Relaxed surfaces of Co2PdNb4S12 (C2/m)

Miller indices refer to the conventional cell with roughly a = 12.9 Å, b = 3.3 Å, c = 18.9 Å, beta = 112.0°. A slab's termination, or an adsorbate's site, needn't be the most stable one. Unless it was free, the lattice is the bulk crystal's, which may come from another functional.

A (20-1) slab (4 Co, 8 Nb, 2 Pd and 24 S atoms), relaxed in r2SCAN:
38
Lattice="3.3185 0 0 1.6592 17.5676 0 0 0 26.2808" pbc="T T F"
S 1.659 4.167 7.432
S 3.318 6.938 7.617
S 3.318 1.317 8.019
Co 3.318 4.994 8.713
S 1.659 9.697 8.717
S 1.659 15.524 8.89
Nb 1.659 2.652 9.292
Nb 1.659 7.186 9.362
S 3.318 12.668 9.59
Pd 3.318 0.021 9.976
S 1.659 4.962 10.277
Nb 3.318 10.408 10.419
Nb 3.318 14.952 10.633
S 3.318 2.102 11.041
S 3.318 7.904 11.052
Co 1.659 12.593 11.152
S 1.659 16.272 11.923
S 1.659 10.612 12.165
S 3.318 13.386 12.456
S 3.318 4.497 13.825
S 1.659 7.27 14.116
S 1.659 1.61 14.358
Co 1.659 5.289 15.129
S 3.318 9.979 15.229
S 3.318 15.781 15.24
Nb 3.318 2.93 15.648
Nb 3.318 7.475 15.862
S 1.659 12.921 16.004
Pd 1.659 0.294 16.305
S 3.318 5.215 16.691
Nb 1.659 10.697 16.918
Nb 1.659 15.231 16.989
S 1.659 2.359 17.391
S 1.659 8.186 17.564
Co 3.318 12.889 17.568
S 3.318 16.566 18.261
S 3.318 10.945 18.664
S 1.659 13.716 18.848

A (40-1) slab (8 Co, 16 Nb, 4 Pd and 48 S atoms), relaxed in r2SCAN:
76
Lattice="3.3185 0 0 1.6592 36.0324 0 0 0 31.1888" pbc="T T F"
S 1.659 26.793 7.673
S 3.318 23.984 7.879
S 1.659 21.245 8.896
Co 1.659 24.965 9.021
Nb 3.318 27.253 9.384
Nb 3.318 22.773 9.935
S 1.659 18.067 10.307
S 1.659 28.625 10.427
S 3.318 9.372 10.481
S 3.318 25.262 10.586
S 1.659 6.604 10.76
Pd 1.659 20.283 11.04
S 1.659 12.276 11.102
S 3.318 15.358 11.467
S 1.659 22.511 11.743
S 3.318 3.886 11.822
Co 3.318 7.635 11.883
Nb 3.318 17.785 12.12
Nb 1.659 9.906 12.162
Nb 3.318 13.265 12.659
Nb 1.659 5.421 12.846
Co 1.659 15.543 13.02
S 1.659 19.299 13.175
S 3.318 0.715 13.279
S 1.659 7.866 13.431
S 3.318 10.901 13.704
S 3.318 28.086 13.729
Pd 3.318 2.946 13.974
S 1.659 25.327 14.004
S 3.318 16.54 14.175
S 1.659 13.756 14.345
S 1.659 30.968 14.264
S 3.318 34.052 14.517
S 3.318 5.179 14.662
Nb 1.659 0.468 15.096
S 3.318 22.607 15.065
Co 3.318 26.355 15.127
Nb 1.659 28.64 15.399
Nb 3.318 32.002 15.79
S 3.318 2.002 16.123
Nb 1.659 24.141 16.092
Co 1.659 34.287 16.062
S 3.318 19.43 16.526
S 1.659 26.59 16.672
S 1.659 10.853 16.843
S 3.318 29.674 16.925
S 3.318 8.069 17.014
Pd 3.318 21.663 17.215
S 3.318 35.315 17.185
S 3.318 13.708 17.485
S 1.659 32.555 17.46
S 1.659 16.744 17.757
S 3.318 23.895 17.91
S 1.659 5.311 18.014
Co 1.659 9.066 18.169
Nb 1.659 19.188 18.343
Nb 3.318 11.345 18.53
Nb 1.659 14.703 19.027
Nb 3.318 6.824 19.069
Co 3.318 16.974 19.305
S 1.659 2.098 19.445
S 3.318 20.723 19.367
S 3.318 9.251 19.722
Pd 1.659 4.327 20.148
S 1.659 12.334 20.087
S 1.659 18.005 20.429
S 1.659 35.379 20.603
S 3.318 15.238 20.707
S 3.318 32.017 20.762
S 1.659 6.542 20.882
Nb 3.318 1.836 21.254
Nb 1.659 33.388 21.805
Co 3.318 35.677 22.168
S 1.659 3.365 22.293
S 3.318 0.625 23.31
S 3.318 33.848 23.516

A (40-3) slab (8 Co, 16 Nb, 4 Pd and 48 S atoms), relaxed in r2SCAN:
76
Lattice="3.3185 0 0 1.6592 35.4127 0 0 0 29.5215" pbc="T T F"
S 1.659 27.418 7.596
S 1.659 4.511 8.29
S 3.318 1.603 8.357
S 1.659 33.546 8.618
S 3.318 30.595 8.714
S 3.318 7.204 8.968
Nb 3.318 28.297 9.073
Co 3.318 5.095 9.698
Nb 1.659 2.689 9.849
Pd 1.659 35.389 10.047
Nb 3.318 32.674 10.225
Co 1.659 30.296 10.279
S 1.659 9.723 10.534
Nb 1.659 7.137 10.73
S 1.659 28.091 10.832
S 1.659 4.785 11.232
S 3.318 1.831 11.47
S 1.659 18.913 11.511
S 3.318 21.827 11.471
S 1.659 15.442 11.746
S 3.318 30.792 11.7
S 1.659 33.743 11.732
S 3.318 12.499 11.919
S 1.659 24.513 12.179
Nb 3.318 10.127 12.334
S 3.318 7.549 12.518
Co 1.659 22.397 12.885
Nb 3.318 19.987 13.01
Pd 1.659 17.275 13.192
Co 1.659 12.148 13.443
Nb 3.318 14.562 13.355
S 3.318 27.004 13.784
Nb 3.318 24.427 13.945
S 1.659 10.019 14.087
S 3.318 22.068 14.415
S 1.659 19.12 14.626
S 1.659 0.783 14.657
S 3.318 3.714 14.654
S 3.318 12.694 14.867
S 1.659 15.624 14.864
S 3.318 32.7 14.896
S 1.659 29.752 15.106
S 1.659 6.389 15.435
Nb 1.659 27.394 15.577
S 1.659 24.817 15.738
Co 1.659 4.259 16.078
Nb 3.318 1.846 16.166
Pd 3.318 34.546 16.33
Nb 1.659 31.833 16.511
Co 3.318 29.423 16.636
S 3.318 8.859 17.003
Nb 3.318 6.281 17.188
S 3.318 27.307 17.343
S 3.318 3.908 17.603
S 1.659 0.966 17.776
S 3.318 18.078 17.789
S 1.659 21.029 17.822
S 3.318 32.908 18.011
S 3.318 14.577 18.051
S 1.659 29.994 18.051
S 1.659 11.623 18.289
S 3.318 23.729 18.69
Nb 1.659 9.271 18.791
S 1.659 6.685 18.987
Co 3.318 21.525 19.242
Nb 1.659 19.147 19.297
Pd 3.318 16.432 19.474
Nb 1.659 13.719 19.672
Co 3.318 11.313 19.824
Nb 1.659 23.524 20.449
S 3.318 9.204 20.553
S 1.659 21.226 20.807
S 3.318 18.274 20.904
S 1.659 11.897 21.232
S 3.318 14.805 21.164
S 3.318 24.402 21.926
